Relaxed structures from a DFT study of Al on Si's site in HfSiO4 (I41/amd)

They can include metastable forms and reference structures, such as a clean host or a free molecule. Learned potentials proposed many of the starting structures, and made any amorphous part.

A periodic cell (AlHf30O120Si29, charge -1), relaxed in r2SCAN:
180
Lattice="9.8719 3.2906 8.956 3.2906 -9.8719 -8.956 -3.2906 9.8719 -8.956" pbc="T T T"
O 0.001 1.214 -16.002
Si 0.001 -0.001 -14.928
O 1.215 -3.293 -14.509
O 1.215 -0.002 -13.852
Hf 3.297 0.006 -13.434
Si 0.006 3.293 -13.437
O 3.288 -2.076 -13.019
O 3.296 2.074 -13.018
O 0 2.077 -12.363
O 0.002 4.506 -12.358
Si 3.29 -3.291 -11.944
Hf 0.003 -0.001 -11.949
Si 3.291 3.291 -11.947
O 2.077 0.001 -11.527
O 4.5 -0.012 -11.518
O -2.072 6.581 -11.52
O 2.077 -3.291 -10.867
O 4.503 -3.291 -10.867
O 2.07 3.293 -10.874
O 4.487 3.291 -10.85
Hf 0.002 3.291 -10.453
Hf 6.581 3.291 -10.469
Si 3.293 -6.579 -10.446
Si 3.287 -0.002 -10.446
O 0.018 1.215 -10.051
O 6.58 -1.222 -10.014
O 6.58 1.21 -9.978
O 0 5.367 -10.031
O 3.292 -7.793 -9.37
O 3.294 -5.364 -9.371
O 3.287 -1.217 -9.371
O 3.289 1.212 -9.37
O 3.288 5.371 -9.367
Hf 3.29 -3.291 -8.956
Si 0.013 -0.002 -8.979
Hf 3.297 3.291 -8.961
Si 0 6.581 -8.956
Si 6.579 -0.014 -8.933
O 1.217 -3.294 -8.541
O 5.364 -3.287 -8.541
O 1.217 3.296 -8.545
O 5.359 3.292 -8.526
O 7.803 3.289 -8.526
O 5.359 -6.58 -7.897
O 1.221 -0.001 -7.897
O 5.363 -0.019 -7.86
O 7.796 -0.018 -7.861
O -1.215 6.581 -7.88
O 1.214 6.581 -7.88
Hf 3.297 -6.581 -7.455
Si 6.579 -3.288 -7.465
Hf 3.283 -0.001 -7.455
Si 0.004 3.295 -7.468
Si 6.581 3.29 -7.464
Hf 3.29 6.584 -7.458
O 3.29 -4.504 -7.044
O 3.29 -2.078 -7.044
O 3.289 2.076 -7.046
O 9.874 2.073 -7.044
O 3.287 4.508 -7.044
O 6.569 -4.501 -6.393
O 6.582 -2.077 -6.384
O 0.013 2.083 -6.395
O 6.581 2.075 -6.384
O 0 4.51 -6.392
O 6.581 4.506 -6.384
O -0.001 8.653 -6.392
Hf 6.615 -6.582 -6.001
Si 3.29 -3.291 -5.968
Hf 6.58 -0.003 -5.962
Si 3.288 3.291 -5.972
Hf 0 6.581 -5.97
Hf 6.581 6.584 -5.962
O 4.504 -6.579 -5.558
O 2.076 -0.003 -5.558
O 2.075 6.583 -5.553
O 4.506 -0.001 -5.546
O 8.658 -0.001 -5.548
O 4.504 6.582 -5.548
O 8.655 6.582 -5.546
O 2.076 -3.293 -4.892
O 4.505 -3.288 -4.892
O 8.654 -3.296 -4.893
O 2.075 3.292 -4.896
O 4.505 3.29 -4.898
O 8.657 3.291 -4.898
O 2.072 9.877 -4.894
Hf 6.587 -3.298 -4.477
Si 3.284 -0.002 -4.481
Si 9.873 -0.007 -4.474
Hf -0.008 3.284 -4.478
Hf 6.581 3.291 -4.478
Si 3.288 6.588 -4.474
O 6.586 -5.364 -4.061
O 6.579 -1.216 -4.06
O -0.006 1.217 -4.062
O 6.582 1.215 -4.057
O 0.002 5.367 -4.063
O 6.58 5.366 -4.057
O 6.582 7.797 -4.06
O 3.288 -1.216 -3.402
O 9.874 -1.214 -3.397
O 3.29 1.214 -3.407
O 9.873 1.216 -3.409
O 3.289 5.365 -3.409
O 3.287 7.795 -3.397
O 9.871 -5.323 -3.297
Hf 3.29 -3.291 -2.985
Hf 9.871 -3.325 -2.954
Si 6.58 -0.002 -2.983
Hf 3.287 3.291 -2.993
Si 6.581 6.583 -2.983
Hf 3.291 9.906 -2.954
O 5.362 -3.29 -2.564
O 7.788 -3.278 -2.56
O 11.952 -3.279 -2.562
O 1.213 3.29 -2.571
O 5.366 3.291 -2.571
O 7.796 3.29 -2.571
O 5.373 9.859 -2.56
O 1.219 -0.002 -1.918
O 5.363 -0.003 -1.912
O 7.795 -0.002 -1.909
O 5.366 6.583 -1.909
O 7.798 6.584 -1.912
Si 6.576 -3.286 -1.487
Hf 3.287 0 -1.497
Hf 9.872 -0.007 -1.5
Si 6.581 3.29 -1.492
Hf 3.29 6.588 -1.5
Si 6.585 9.867 -1.487
O 3.29 -2.077 -1.075
O 9.873 -2.069 -1.058
O 3.272 2.075 -1.095
O 9.89 2.072 -1.096
O 3.272 4.509 -1.096
O 9.872 -4.501 -1.022
O 6.575 -2.073 -0.41
O 6.58 2.068 -0.429
O 6.582 4.513 -0.429
O 6.586 8.654 -0.41
O 6.583 11.082 -0.411
Hf 13.156 -6.582 -0.005
Si 9.873 -3.277 0.023
Hf 6.58 0.006 0.005
Si 3.277 3.293 -0.023
Hf 6.581 6.575 0.005
O 2.072 -0.006 0.411
O 4.5 -0.002 0.412
O 8.659 -0.002 0.415
O 4.502 6.583 0.415
O 8.662 6.583 0.412
O 4.501 3.291 1.022
O 8.661 3.29 1.022
O 8.656 -3.272 1.095
O 11.09 -3.272 1.096
Si 3.286 -0.005 1.488
Si 9.874 -0.003 1.491
Hf 6.581 3.291 1.513
Hf 6.581 9.869 1.498
O 6.579 -1.22 1.919
O 6.58 1.197 1.895
O 6.581 5.384 1.895
O 6.583 7.801 1.919
O 9.87 -1.214 2.572
O 3.277 1.208 2.561
O 9.883 1.21 2.563
Si 6.581 0.001 2.991
Hf 9.837 3.291 2.955
Si 6.581 6.58 2.991
O 5.323 3.29 3.298
O 7.839 3.291 3.298
O 7.798 0.006 4.063
O 7.799 6.576 4.062
Hf 9.865 0.007 4.479
Al 6.581 3.291 4.478
O 9.866 2.073 4.895
O 6.581 2.033 5.659
Si 9.87 3.29 5.966
O 8.674 3.29 7.062
